Relaxed surfaces of Mn4Co5Ga (P4/mmm)

Miller indices refer to the conventional cell with roughly a = 2.9 Å, c = 14.2 Å. A slab's termination, or an adsorbate's site, needn't be the most stable one. Unless it was free, the lattice is the bulk crystal's, which may come from another functional.

A (001) slab (20 Co, 4 Ga and 16 Mn atoms), relaxed in r2SCAN:
40
Lattice="2.8619 0 0 0 5.7238 0 0 0 42.5765" pbc="T T F"
Ga 0 0 7.311
Co 1.431 1.686 8.407
Co 1.431 4.038 8.407
Mn 0 0 9.933
Mn 0 2.862 10.044
Co 1.431 1.417 11.392
Co 1.431 4.306 11.392
Mn 0 0 12.812
Mn 0 2.862 12.816
Co 1.431 1.43 14.222
Co 1.431 4.294 14.222
Mn 0 0 15.637
Mn 0 2.862 15.638
Co 1.431 1.43 17.044
Co 1.431 4.293 17.044
Mn 0 0 18.457
Mn 0 2.862 18.456
Co 1.431 1.43 19.877
Co 1.431 4.293 19.877
Ga 0 0 21.289
Ga 0 2.862 21.287
Co 1.431 1.431 22.698
Co 1.431 4.292 22.698
Mn 0 0 24.12
Mn 0 2.862 24.119
Co 1.431 1.431 25.533
Co 1.431 4.292 25.533
Mn 0 0 26.938
Mn 0 2.862 26.939
Co 1.431 1.432 28.354
Co 1.431 4.292 28.354
Mn 0 0 29.76
Mn 0 2.862 29.765
Co 1.431 1.444 31.184
Co 1.431 4.279 31.184
Mn 0 0 32.532
Mn 0 2.862 32.644
Co 1.431 1.176 34.17
Co 1.431 4.548 34.17
Ga 0 2.862 35.266

A (001) slab with C added as an adsorbate (1 C, 40 Co, 8 Ga and 32 Mn atoms, net moment 2.6 μB), relaxed in r2SCAN with the first 70 atoms held:
81
Lattice="5.7238 0 0 0 5.7238 0 0 0 42.5765" pbc="T T F"
Ga 0 0 6.061
Ga 2.862 0 6.061
Co 1.431 1.686 7.157
Co 4.293 1.686 7.157
Co 1.431 4.038 7.157
Co 4.293 4.038 7.157
Mn 0 0 8.683
Mn 2.862 0 8.683
Mn 0 2.862 8.794
Mn 2.862 2.862 8.794
Co 1.431 1.417 10.142
Co 4.293 1.417 10.142
Co 1.431 4.306 10.142
Co 4.293 4.306 10.142
Mn 0 0 11.562
Mn 2.862 0 11.562
Mn 0 2.862 11.566
Mn 2.862 2.862 11.566
Co 1.431 1.43 12.972
Co 4.293 1.43 12.972
Co 1.431 4.294 12.972
Co 4.293 4.294 12.972
Mn 0 0 14.387
Mn 2.862 0 14.387
Mn 0 2.862 14.388
Mn 2.862 2.862 14.388
Co 1.431 1.43 15.794
Co 4.293 1.43 15.794
Co 1.431 4.293 15.794
Co 4.293 4.293 15.794
Mn 0 0 17.207
Mn 2.862 0 17.207
Mn 0 2.862 17.206
Mn 2.862 2.862 17.206
Co 1.431 1.43 18.627
Co 4.293 1.43 18.627
Co 1.431 4.293 18.627
Co 4.293 4.293 18.627
Ga 0 0 20.039
Ga 2.862 0 20.039
Ga 0 2.862 20.037
Ga 2.862 2.862 20.037
Co 1.431 1.431 21.448
Co 4.293 1.431 21.448
Co 1.431 4.292 21.448
Co 4.293 4.292 21.448
Mn 0 0 22.87
Mn 2.862 0 22.87
Mn 0 2.862 22.869
Mn 2.862 2.862 22.869
Co 1.431 1.431 24.283
Co 4.293 1.431 24.283
Co 1.431 4.292 24.283
Co 4.293 4.292 24.283
Mn 0 0 25.688
Mn 2.862 0 25.688
Mn 0 2.862 25.689
Mn 2.862 2.862 25.689
Co 1.431 1.432 27.104
Co 4.293 1.432 27.104
Co 1.431 4.292 27.104
Co 4.293 4.292 27.104
Mn 0 0 28.51
Mn 2.862 0 28.51
Mn 0 2.862 28.515
Mn 2.862 2.862 28.515
Co 1.431 1.444 29.934
Co 4.293 1.444 29.934
Co 1.431 4.279 29.934
Co 4.293 4.279 29.934
Mn 0 0 31.21
Mn 2.862 0 31.347
Mn 0 2.862 31.367
Mn 2.862 2.862 31.408
Co 1.361 1.29 32.88
Co 4.363 1.29 32.88
Co 1.361 4.434 32.88
Co 4.363 4.434 32.88
C 0 0 33.191
Ga 2.862 2.862 34.025
Ga 0 2.862 34.078

A (001) slab with O added as an adsorbate (40 Co, 8 Ga, 32 Mn and 1 O atoms, net moment 1 μB), relaxed in r2SCAN with the first 70 atoms held:
81
Lattice="5.7238 0 0 0 5.7238 0 0 0 42.5765" pbc="T T F"
Ga 0 0 6.061
Ga 2.862 0 6.061
Co 1.431 1.686 7.157
Co 4.293 1.686 7.157
Co 1.431 4.038 7.157
Co 4.293 4.038 7.157
Mn 0 0 8.683
Mn 2.862 0 8.683
Mn 0 2.862 8.794
Mn 2.862 2.862 8.794
Co 1.431 1.417 10.142
Co 4.293 1.417 10.142
Co 1.431 4.306 10.142
Co 4.293 4.306 10.142
Mn 0 0 11.562
Mn 2.862 0 11.562
Mn 0 2.862 11.566
Mn 2.862 2.862 11.566
Co 1.431 1.43 12.972
Co 4.293 1.43 12.972
Co 1.431 4.294 12.972
Co 4.293 4.294 12.972
Mn 0 0 14.387
Mn 2.862 0 14.387
Mn 0 2.862 14.388
Mn 2.862 2.862 14.388
Co 1.431 1.43 15.794
Co 4.293 1.43 15.794
Co 1.431 4.293 15.794
Co 4.293 4.293 15.794
Mn 0 0 17.207
Mn 2.862 0 17.207
Mn 0 2.862 17.206
Mn 2.862 2.862 17.206
Co 1.431 1.43 18.627
Co 4.293 1.43 18.627
Co 1.431 4.293 18.627
Co 4.293 4.293 18.627
Ga 0 0 20.039
Ga 2.862 0 20.039
Ga 0 2.862 20.037
Ga 2.862 2.862 20.037
Co 1.431 1.431 21.448
Co 4.293 1.431 21.448
Co 1.431 4.292 21.448
Co 4.293 4.292 21.448
Mn 0 0 22.87
Mn 2.862 0 22.87
Mn 0 2.862 22.869
Mn 2.862 2.862 22.869
Co 1.431 1.431 24.283
Co 4.293 1.431 24.283
Co 1.431 4.292 24.283
Co 4.293 4.292 24.283
Mn 0 0 25.688
Mn 2.862 0 25.688
Mn 0 2.862 25.689
Mn 2.862 2.862 25.689
Co 1.431 1.432 27.104
Co 4.293 1.432 27.104
Co 1.431 4.292 27.104
Co 4.293 4.292 27.104
Mn 0 0 28.51
Mn 2.862 0 28.51
Mn 0 2.862 28.515
Mn 2.862 2.862 28.515
Co 1.431 1.444 29.934
Co 4.293 1.444 29.934
Co 1.431 4.279 29.934
Co 4.293 4.279 29.934
Mn 0 0 31.242
Mn 2.862 0 31.316
Mn 0 2.862 31.374
Mn 2.862 2.862 31.413
Co 1.414 1.326 32.859
Co 4.31 1.326 32.859
Co 1.414 4.397 32.859
Co 4.31 4.397 32.859
O 0 0 33.266
Ga 2.862 2.862 34.043
Ga 0 2.862 34.109

A (001) slab (40 Co, 8 Ga and 32 Mn atoms), relaxed in r2SCAN with the first 70 atoms held:
80
Lattice="5.7238 0 0 0 5.7238 0 0 0 42.5765" pbc="T T F"
Ga 0 0 6.061
Ga 2.862 0 6.061
Co 1.431 1.686 7.157
Co 4.293 1.686 7.157
Co 1.431 4.038 7.157
Co 4.293 4.038 7.157
Mn 0 0 8.683
Mn 2.862 0 8.683
Mn 0 2.862 8.794
Mn 2.862 2.862 8.794
Co 1.431 1.417 10.142
Co 4.293 1.417 10.142
Co 1.431 4.306 10.142
Co 4.293 4.306 10.142
Mn 0 0 11.562
Mn 2.862 0 11.562
Mn 0 2.862 11.566
Mn 2.862 2.862 11.566
Co 1.431 1.43 12.972
Co 4.293 1.43 12.972
Co 1.431 4.294 12.972
Co 4.293 4.294 12.972
Mn 0 0 14.387
Mn 2.862 0 14.387
Mn 0 2.862 14.388
Mn 2.862 2.862 14.388
Co 1.431 1.43 15.794
Co 4.293 1.43 15.794
Co 1.431 4.293 15.794
Co 4.293 4.293 15.794
Mn 0 0 17.207
Mn 2.862 0 17.207
Mn 0 2.862 17.206
Mn 2.862 2.862 17.206
Co 1.431 1.43 18.627
Co 4.293 1.43 18.627
Co 1.431 4.293 18.627
Co 4.293 4.293 18.627
Ga 0 0 20.039
Ga 2.862 0 20.039
Ga 0 2.862 20.037
Ga 2.862 2.862 20.037
Co 1.431 1.431 21.448
Co 4.293 1.431 21.448
Co 1.431 4.292 21.448
Co 4.293 4.292 21.448
Mn 0 0 22.87
Mn 2.862 0 22.87
Mn 0 2.862 22.869
Mn 2.862 2.862 22.869
Co 1.431 1.431 24.283
Co 4.293 1.431 24.283
Co 1.431 4.292 24.283
Co 4.293 4.292 24.283
Mn 0 0 25.688
Mn 2.862 0 25.688
Mn 0 2.862 25.689
Mn 2.862 2.862 25.689
Co 1.431 1.432 27.104
Co 4.293 1.432 27.104
Co 1.431 4.292 27.104
Co 4.293 4.292 27.104
Mn 0 0 28.51
Mn 2.862 0 28.51
Mn 0 2.862 28.515
Mn 2.862 2.862 28.515
Co 1.431 1.444 29.934
Co 4.293 1.444 29.934
Co 1.431 4.279 29.934
Co 4.293 4.279 29.934
Mn 0 0 31.283
Mn 2.862 0 31.283
Mn 0 2.862 31.394
Mn 2.862 2.862 31.394
Co 1.432 1.177 32.921
Co 4.292 1.177 32.921
Co 1.432 4.547 32.921
Co 4.292 4.547 32.921
Ga 0 2.862 34.019
Ga 2.862 2.862 34.019

A (001) slab with H added as an adsorbate (40 Co, 8 Ga, 1 H and 32 Mn atoms, net moment 1.1 μB), relaxed in r2SCAN with the first 70 atoms held:
81
Lattice="5.7238 0 0 0 5.7238 0 0 0 42.5765" pbc="T T F"
Ga 0 0 6.061
Ga 2.862 0 6.061
Co 1.431 1.686 7.157
Co 4.293 1.686 7.157
Co 1.431 4.038 7.157
Co 4.293 4.038 7.157
Mn 0 0 8.683
Mn 2.862 0 8.683
Mn 0 2.862 8.794
Mn 2.862 2.862 8.794
Co 1.431 1.417 10.142
Co 4.293 1.417 10.142
Co 1.431 4.306 10.142
Co 4.293 4.306 10.142
Mn 0 0 11.562
Mn 2.862 0 11.562
Mn 0 2.862 11.566
Mn 2.862 2.862 11.566
Co 1.431 1.43 12.972
Co 4.293 1.43 12.972
Co 1.431 4.294 12.972
Co 4.293 4.294 12.972
Mn 0 0 14.387
Mn 2.862 0 14.387
Mn 0 2.862 14.388
Mn 2.862 2.862 14.388
Co 1.431 1.43 15.794
Co 4.293 1.43 15.794
Co 1.431 4.293 15.794
Co 4.293 4.293 15.794
Mn 0 0 17.207
Mn 2.862 0 17.207
Mn 0 2.862 17.206
Mn 2.862 2.862 17.206
Co 1.431 1.43 18.627
Co 4.293 1.43 18.627
Co 1.431 4.293 18.627
Co 4.293 4.293 18.627
Ga 0 0 20.039
Ga 2.862 0 20.039
Ga 0 2.862 20.037
Ga 2.862 2.862 20.037
Co 1.431 1.431 21.448
Co 4.293 1.431 21.448
Co 1.431 4.292 21.448
Co 4.293 4.292 21.448
Mn 0 0 22.87
Mn 2.862 0 22.87
Mn 0 2.862 22.869
Mn 2.862 2.862 22.869
Co 1.431 1.431 24.283
Co 4.293 1.431 24.283
Co 1.431 4.292 24.283
Co 4.293 4.292 24.283
Mn 0 0 25.688
Mn 2.862 0 25.688
Mn 0 2.862 25.689
Mn 2.862 2.862 25.689
Co 1.431 1.432 27.104
Co 4.293 1.432 27.104
Co 1.431 4.292 27.104
Co 4.293 4.292 27.104
Mn 0 0 28.51
Mn 2.862 0 28.51
Mn 0 2.862 28.515
Mn 2.862 2.862 28.515
Co 1.431 1.444 29.934
Co 4.293 1.444 29.934
Co 1.431 4.279 29.934
Co 4.293 4.279 29.934
Mn 0 0 31.273
Mn 2.862 0 31.291
Mn 0 2.862 31.388
Mn 2.862 2.862 31.401
Co 1.391 1.226 32.907
Co 4.333 1.226 32.907
Co 1.391 4.499 32.907
Co 4.333 4.499 32.907
H 0 5.722 33.131
Ga 0 2.862 34.03
Ga 2.862 2.862 33.98

A (001) slab with H added as an adsorbate (40 Co, 8 Ga, 1 H and 32 Mn atoms), relaxed in r2SCAN with the first 70 atoms held:
81
Lattice="5.7238 0 0 0 5.7238 0 0 0 42.5765" pbc="T T F"
Ga 0 0 6.061
Ga 2.862 0 6.061
Co 1.431 1.686 7.157
Co 4.293 1.686 7.157
Co 1.431 4.038 7.157
Co 4.293 4.038 7.157
Mn 0 0 8.683
Mn 2.862 0 8.683
Mn 0 2.862 8.794
Mn 2.862 2.862 8.794
Co 1.431 1.417 10.142
Co 4.293 1.417 10.142
Co 1.431 4.306 10.142
Co 4.293 4.306 10.142
Mn 0 0 11.562
Mn 2.862 0 11.562
Mn 0 2.862 11.566
Mn 2.862 2.862 11.566
Co 1.431 1.43 12.972
Co 4.293 1.43 12.972
Co 1.431 4.294 12.972
Co 4.293 4.294 12.972
Mn 0 0 14.387
Mn 2.862 0 14.387
Mn 0 2.862 14.388
Mn 2.862 2.862 14.388
Co 1.431 1.43 15.794
Co 4.293 1.43 15.794
Co 1.431 4.293 15.794
Co 4.293 4.293 15.794
Mn 0 0 17.207
Mn 2.862 0 17.207
Mn 0 2.862 17.206
Mn 2.862 2.862 17.206
Co 1.431 1.43 18.627
Co 4.293 1.43 18.627
Co 1.431 4.293 18.627
Co 4.293 4.293 18.627
Ga 0 0 20.039
Ga 2.862 0 20.039
Ga 0 2.862 20.037
Ga 2.862 2.862 20.037
Co 1.431 1.431 21.448
Co 4.293 1.431 21.448
Co 1.431 4.292 21.448
Co 4.293 4.292 21.448
Mn 0 0 22.87
Mn 2.862 0 22.87
Mn 0 2.862 22.869
Mn 2.862 2.862 22.869
Co 1.431 1.431 24.283
Co 4.293 1.431 24.283
Co 1.431 4.292 24.283
Co 4.293 4.292 24.283
Mn 0 0 25.688
Mn 2.862 0 25.688
Mn 0 2.862 25.689
Mn 2.862 2.862 25.689
Co 1.431 1.432 27.104
Co 4.293 1.432 27.104
Co 1.431 4.292 27.104
Co 4.293 4.292 27.104
Mn 0 0 28.51
Mn 2.862 0 28.51
Mn 0 2.862 28.515
Mn 2.862 2.862 28.515
Co 1.431 1.444 29.934
Co 4.293 1.444 29.934
Co 1.431 4.279 29.934
Co 4.293 4.279 29.934
Mn 0.004 0 31.28
Mn 2.858 0 31.28
Mn 0.003 2.862 31.394
Mn 2.859 2.862 31.394
Co 4.293 1.182 32.9
Co 4.293 4.542 32.9
Co 1.431 1.168 32.972
Co 1.431 4.557 32.973
Ga 0.016 2.862 34.003
Ga 2.846 2.862 34.003
H 1.431 0.001 34.136

A (001) slab with N added as an adsorbate (40 Co, 8 Ga, 32 Mn and 1 N atoms, net moment 2.1 μB), relaxed in r2SCAN with the first 70 atoms held:
81
Lattice="5.7238 0 0 0 5.7238 0 0 0 42.5765" pbc="T T F"
Ga 0 0 6.061
Ga 2.862 0 6.061
Co 1.431 1.686 7.157
Co 4.293 1.686 7.157
Co 1.431 4.038 7.157
Co 4.293 4.038 7.157
Mn 0 0 8.683
Mn 2.862 0 8.683
Mn 0 2.862 8.794
Mn 2.862 2.862 8.794
Co 1.431 1.417 10.142
Co 4.293 1.417 10.142
Co 1.431 4.306 10.142
Co 4.293 4.306 10.142
Mn 0 0 11.562
Mn 2.862 0 11.562
Mn 0 2.862 11.566
Mn 2.862 2.862 11.566
Co 1.431 1.43 12.972
Co 4.293 1.43 12.972
Co 1.431 4.294 12.972
Co 4.293 4.294 12.972
Mn 0 0 14.387
Mn 2.862 0 14.387
Mn 0 2.862 14.388
Mn 2.862 2.862 14.388
Co 1.431 1.43 15.794
Co 4.293 1.43 15.794
Co 1.431 4.293 15.794
Co 4.293 4.293 15.794
Mn 0 0 17.207
Mn 2.862 0 17.207
Mn 0 2.862 17.206
Mn 2.862 2.862 17.206
Co 1.431 1.43 18.627
Co 4.293 1.43 18.627
Co 1.431 4.293 18.627
Co 4.293 4.293 18.627
Ga 0 0 20.039
Ga 2.862 0 20.039
Ga 0 2.862 20.037
Ga 2.862 2.862 20.037
Co 1.431 1.431 21.448
Co 4.293 1.431 21.448
Co 1.431 4.292 21.448
Co 4.293 4.292 21.448
Mn 0 0 22.87
Mn 2.862 0 22.87
Mn 0 2.862 22.869
Mn 2.862 2.862 22.869
Co 1.431 1.431 24.283
Co 4.293 1.431 24.283
Co 1.431 4.292 24.283
Co 4.293 4.292 24.283
Mn 0 0 25.688
Mn 2.862 0 25.688
Mn 0 2.862 25.689
Mn 2.862 2.862 25.689
Co 1.431 1.432 27.104
Co 4.293 1.432 27.104
Co 1.431 4.292 27.104
Co 4.293 4.292 27.104
Mn 0 0 28.51
Mn 2.862 0 28.51
Mn 0 2.862 28.515
Mn 2.862 2.862 28.515
Co 1.431 1.444 29.934
Co 4.293 1.444 29.934
Co 1.431 4.279 29.934
Co 4.293 4.279 29.934
Mn 0 0 31.218
Mn 2.862 0 31.33
Mn 0 2.862 31.365
Mn 2.862 2.862 31.417
Co 1.369 1.305 32.867
Co 4.354 1.305 32.867
Co 1.369 4.419 32.867
Co 4.354 4.419 32.867
N 0 0 33.121
Ga 2.862 2.862 34.022
Ga 0 2.862 34.122

A (001) slab (20 Co, 4 Ga and 16 Mn atoms), relaxed in RPBE:
40
Lattice="2.9025 0 0 0 5.805 0 0 0 42.9067" pbc="T T F"
Ga 0 0 7.329
Co 1.451 1.569 8.607
Co 1.451 4.236 8.607
Mn 0 0 9.975
Mn 0 2.902 10.043
Co 1.451 1.444 11.436
Co 1.451 4.361 11.436
Mn 0 0 12.869
Mn 0 2.902 12.87
Co 1.451 1.452 14.297
Co 1.451 4.353 14.297
Mn 0 0 15.728
Mn 0 2.902 15.728
Co 1.451 1.452 17.154
Co 1.451 4.353 17.154
Mn 0 0 18.586
Mn 0 2.902 18.584
Co 1.451 1.452 19.998
Co 1.451 4.353 19.998
Ga 0 0 21.452
Ga 0 2.902 21.454
Co 1.451 1.45 22.909
Co 1.451 4.355 22.909
Mn 0 0 24.322
Mn 0 2.902 24.321
Co 1.451 1.451 25.752
Co 1.451 4.354 25.752
Mn 0 0 27.179
Mn 0 2.902 27.178
Co 1.451 1.45 28.609
Co 1.451 4.355 28.609
Mn 0 0 30.036
Mn 0 2.902 30.037
Co 1.451 1.459 31.47
Co 1.451 4.346 31.47
Mn 0 0 32.863
Mn 0 2.902 32.932
Co 1.451 1.333 34.301
Co 1.451 4.472 34.301
Ga 0 2.902 35.578

A (001) slab with C added as an adsorbate (1 C, 40 Co, 8 Ga and 32 Mn atoms, net moment 1.4 μB), relaxed in RPBE with the first 70 atoms held:
81
Lattice="5.805 0 0 0 5.805 0 0 0 42.9067" pbc="T T F"
Ga 0 0 6.079
Ga 2.902 0 6.079
Co 1.451 1.569 7.357
Co 4.354 1.569 7.357
Co 1.451 4.236 7.357
Co 4.354 4.236 7.357
Mn 0 0 8.725
Mn 2.902 0 8.725
Mn 0 2.902 8.793
Mn 2.902 2.902 8.793
Co 1.451 1.444 10.186
Co 4.354 1.444 10.186
Co 1.451 4.361 10.186
Co 4.354 4.361 10.186
Mn 0 0 11.619
Mn 2.902 0 11.619
Mn 0 2.902 11.62
Mn 2.902 2.902 11.62
Co 1.451 1.452 13.047
Co 4.354 1.452 13.047
Co 1.451 4.353 13.047
Co 4.354 4.353 13.047
Mn 0 0 14.478
Mn 2.902 0 14.478
Mn 0 2.902 14.478
Mn 2.902 2.902 14.478
Co 1.451 1.452 15.904
Co 4.354 1.452 15.904
Co 1.451 4.353 15.904
Co 4.354 4.353 15.904
Mn 0 0 17.336
Mn 2.902 0 17.336
Mn 0 2.902 17.334
Mn 2.902 2.902 17.334
Co 1.451 1.452 18.748
Co 4.354 1.452 18.748
Co 1.451 4.353 18.748
Co 4.354 4.353 18.748
Ga 0 0 20.202
Ga 2.902 0 20.202
Ga 0 2.902 20.204
Ga 2.902 2.902 20.204
Co 1.451 1.45 21.659
Co 4.354 1.45 21.659
Co 1.451 4.355 21.659
Co 4.354 4.355 21.659
Mn 0 0 23.072
Mn 2.902 0 23.072
Mn 0 2.902 23.071
Mn 2.902 2.902 23.071
Co 1.451 1.451 24.502
Co 4.354 1.451 24.502
Co 1.451 4.354 24.502
Co 4.354 4.354 24.502
Mn 0 0 25.929
Mn 2.902 0 25.929
Mn 0 2.902 25.928
Mn 2.902 2.902 25.928
Co 1.451 1.45 27.359
Co 4.354 1.45 27.359
Co 1.451 4.355 27.359
Co 4.354 4.355 27.359
Mn 0 0 28.786
Mn 2.902 0 28.786
Mn 0 2.902 28.787
Mn 2.902 2.902 28.787
Co 1.451 1.459 30.22
Co 4.354 1.459 30.22
Co 1.451 4.346 30.22
Co 4.354 4.346 30.22
Mn 0 0 31.507
Mn 2.902 0 31.656
Mn 0 2.902 31.682
Mn 2.902 2.902 31.72
Co 1.367 1.314 33.172
Co 4.438 1.314 33.172
Co 1.367 4.491 33.172
Co 4.438 4.491 33.172
C 0 0 33.491
Ga 2.902 2.902 34.382
Ga 0 2.902 34.49

A (001) slab (40 Co, 8 Ga and 32 Mn atoms, net moment 0.1 μB), relaxed in RPBE with the first 70 atoms held:
80
Lattice="5.805 0 0 0 5.805 0 0 0 42.9067" pbc="T T F"
Ga 0 0 6.079
Ga 2.902 0 6.079
Co 1.451 1.569 7.357
Co 4.354 1.569 7.357
Co 1.451 4.236 7.357
Co 4.354 4.236 7.357
Mn 0 0 8.725
Mn 2.902 0 8.725
Mn 0 2.902 8.793
Mn 2.902 2.902 8.793
Co 1.451 1.444 10.186
Co 4.354 1.444 10.186
Co 1.451 4.361 10.186
Co 4.354 4.361 10.186
Mn 0 0 11.619
Mn 2.902 0 11.619
Mn 0 2.902 11.62
Mn 2.902 2.902 11.62
Co 1.451 1.452 13.047
Co 4.354 1.452 13.047
Co 1.451 4.353 13.047
Co 4.354 4.353 13.047
Mn 0 0 14.478
Mn 2.902 0 14.478
Mn 0 2.902 14.478
Mn 2.902 2.902 14.478
Co 1.451 1.452 15.904
Co 4.354 1.452 15.904
Co 1.451 4.353 15.904
Co 4.354 4.353 15.904
Mn 0 0 17.336
Mn 2.902 0 17.336
Mn 0 2.902 17.334
Mn 2.902 2.902 17.334
Co 1.451 1.452 18.748
Co 4.354 1.452 18.748
Co 1.451 4.353 18.748
Co 4.354 4.353 18.748
Ga 0 0 20.202
Ga 2.902 0 20.202
Ga 0 2.902 20.204
Ga 2.902 2.902 20.204
Co 1.451 1.45 21.659
Co 4.354 1.45 21.659
Co 1.451 4.355 21.659
Co 4.354 4.355 21.659
Mn 0 0 23.072
Mn 2.902 0 23.072
Mn 0 2.902 23.071
Mn 2.902 2.902 23.071
Co 1.451 1.451 24.502
Co 4.354 1.451 24.502
Co 1.451 4.354 24.502
Co 4.354 4.354 24.502
Mn 0 0 25.929
Mn 2.902 0 25.929
Mn 0 2.902 25.928
Mn 2.902 2.902 25.928
Co 1.451 1.45 27.359
Co 4.354 1.45 27.359
Co 1.451 4.355 27.359
Co 4.354 4.355 27.359
Mn 0 0 28.786
Mn 2.902 0 28.786
Mn 0 2.902 28.787
Mn 2.902 2.902 28.787
Co 1.451 1.459 30.22
Co 4.354 1.459 30.22
Co 1.451 4.346 30.22
Co 4.354 4.346 30.22
Mn 0 0 31.615
Mn 2.902 0 31.615
Mn 0 2.902 31.684
Mn 2.902 2.902 31.684
Co 1.451 1.337 33.044
Co 4.354 1.337 33.044
Co 1.451 4.468 33.044
Co 4.354 4.468 33.044
Ga 0 2.902 34.336
Ga 2.902 2.902 34.336

A (001) slab with CH3 added as an adsorbate (1 C, 40 Co, 8 Ga, 3 H and 32 Mn atoms, net moment 0.5 μB), relaxed in r2SCAN with the first 70 atoms held:
84
Lattice="5.7238 0 0 0 5.7238 0 0 0 42.5765" pbc="T T F"
Ga 0 0 6.061
Ga 2.862 0 6.061
Co 1.431 1.686 7.157
Co 4.293 1.686 7.157
Co 1.431 4.038 7.157
Co 4.293 4.038 7.157
Mn 0 0 8.683
Mn 2.862 0 8.683
Mn 0 2.862 8.794
Mn 2.862 2.862 8.794
Co 1.431 1.417 10.142
Co 4.293 1.417 10.142
Co 1.431 4.306 10.142
Co 4.293 4.306 10.142
Mn 0 0 11.562
Mn 2.862 0 11.562
Mn 0 2.862 11.566
Mn 2.862 2.862 11.566
Co 1.431 1.43 12.972
Co 4.293 1.43 12.972
Co 1.431 4.294 12.972
Co 4.293 4.294 12.972
Mn 0 0 14.387
Mn 2.862 0 14.387
Mn 0 2.862 14.388
Mn 2.862 2.862 14.388
Co 1.431 1.43 15.794
Co 4.293 1.43 15.794
Co 1.431 4.293 15.794
Co 4.293 4.293 15.794
Mn 0 0 17.207
Mn 2.862 0 17.207
Mn 0 2.862 17.206
Mn 2.862 2.862 17.206
Co 1.431 1.43 18.627
Co 4.293 1.43 18.627
Co 1.431 4.293 18.627
Co 4.293 4.293 18.627
Ga 0 0 20.039
Ga 2.862 0 20.039
Ga 0 2.862 20.037
Ga 2.862 2.862 20.037
Co 1.431 1.431 21.448
Co 4.293 1.431 21.448
Co 1.431 4.292 21.448
Co 4.293 4.292 21.448
Mn 0 0 22.87
Mn 2.862 0 22.87
Mn 0 2.862 22.869
Mn 2.862 2.862 22.869
Co 1.431 1.431 24.283
Co 4.293 1.431 24.283
Co 1.431 4.292 24.283
Co 4.293 4.292 24.283
Mn 0 0 25.688
Mn 2.862 0 25.688
Mn 0 2.862 25.689
Mn 2.862 2.862 25.689
Co 1.431 1.432 27.104
Co 4.293 1.432 27.104
Co 1.431 4.292 27.104
Co 4.293 4.292 27.104
Mn 0 0 28.51
Mn 2.862 0 28.51
Mn 0 2.862 28.515
Mn 2.862 2.862 28.515
Co 1.431 1.444 29.934
Co 4.293 1.444 29.934
Co 1.431 4.279 29.934
Co 4.293 4.279 29.934
Mn 0 0 31.274
Mn 2.862 0.001 31.292
Mn 2.862 2.863 31.355
Mn 0 2.862 31.456
Co 1.408 1.195 32.892
Co 4.316 1.195 32.892
Co 1.41 4.529 32.891
Co 4.313 4.528 32.89
Ga 2.861 2.86 33.918
Ga 0.005 2.869 34.236
C 5.684 2.855 36.223
H 5.319 1.886 36.565
H 0.953 3.027 36.637
H 5.009 3.632 36.58

A (001) slab with H added as an adsorbate (40 Co, 8 Ga, 1 H and 32 Mn atoms, net moment 0.2 μB), relaxed in RPBE with the first 70 atoms held:
81
Lattice="5.805 0 0 0 5.805 0 0 0 42.9067" pbc="T T F"
Ga 0 0 6.079
Ga 2.902 0 6.079
Co 1.451 1.569 7.357
Co 4.354 1.569 7.357
Co 1.451 4.236 7.357
Co 4.354 4.236 7.357
Mn 0 0 8.725
Mn 2.902 0 8.725
Mn 0 2.902 8.793
Mn 2.902 2.902 8.793
Co 1.451 1.444 10.186
Co 4.354 1.444 10.186
Co 1.451 4.361 10.186
Co 4.354 4.361 10.186
Mn 0 0 11.619
Mn 2.902 0 11.619
Mn 0 2.902 11.62
Mn 2.902 2.902 11.62
Co 1.451 1.452 13.047
Co 4.354 1.452 13.047
Co 1.451 4.353 13.047
Co 4.354 4.353 13.047
Mn 0 0 14.478
Mn 2.902 0 14.478
Mn 0 2.902 14.478
Mn 2.902 2.902 14.478
Co 1.451 1.452 15.904
Co 4.354 1.452 15.904
Co 1.451 4.353 15.904
Co 4.354 4.353 15.904
Mn 0 0 17.336
Mn 2.902 0 17.336
Mn 0 2.902 17.334
Mn 2.902 2.902 17.334
Co 1.451 1.452 18.748
Co 4.354 1.452 18.748
Co 1.451 4.353 18.748
Co 4.354 4.353 18.748
Ga 0 0 20.202
Ga 2.902 0 20.202
Ga 0 2.902 20.204
Ga 2.902 2.902 20.204
Co 1.451 1.45 21.659
Co 4.354 1.45 21.659
Co 1.451 4.355 21.659
Co 4.354 4.355 21.659
Mn 0 0 23.072
Mn 2.902 0 23.072
Mn 0 2.902 23.071
Mn 2.902 2.902 23.071
Co 1.451 1.451 24.502
Co 4.354 1.451 24.502
Co 1.451 4.354 24.502
Co 4.354 4.354 24.502
Mn 0 0 25.929
Mn 2.902 0 25.929
Mn 0 2.902 25.928
Mn 2.902 2.902 25.928
Co 1.451 1.45 27.359
Co 4.354 1.45 27.359
Co 1.451 4.355 27.359
Co 4.354 4.355 27.359
Mn 0 0 28.786
Mn 2.902 0 28.786
Mn 0 2.902 28.787
Mn 2.902 2.902 28.787
Co 1.451 1.459 30.22
Co 4.354 1.459 30.22
Co 1.451 4.346 30.22
Co 4.354 4.346 30.22
Mn 2.903 0 31.616
Mn 5.798 0 31.618
Mn 2.907 2.902 31.683
Mn 5.802 2.902 31.672
Co 1.446 1.359 33.081
Co 4.338 1.358 33.054
Co 1.446 4.446 33.081
Co 4.338 4.447 33.054
H 0.414 0 33.431
Ga 5.794 2.902 34.346
Ga 2.904 2.902 34.36
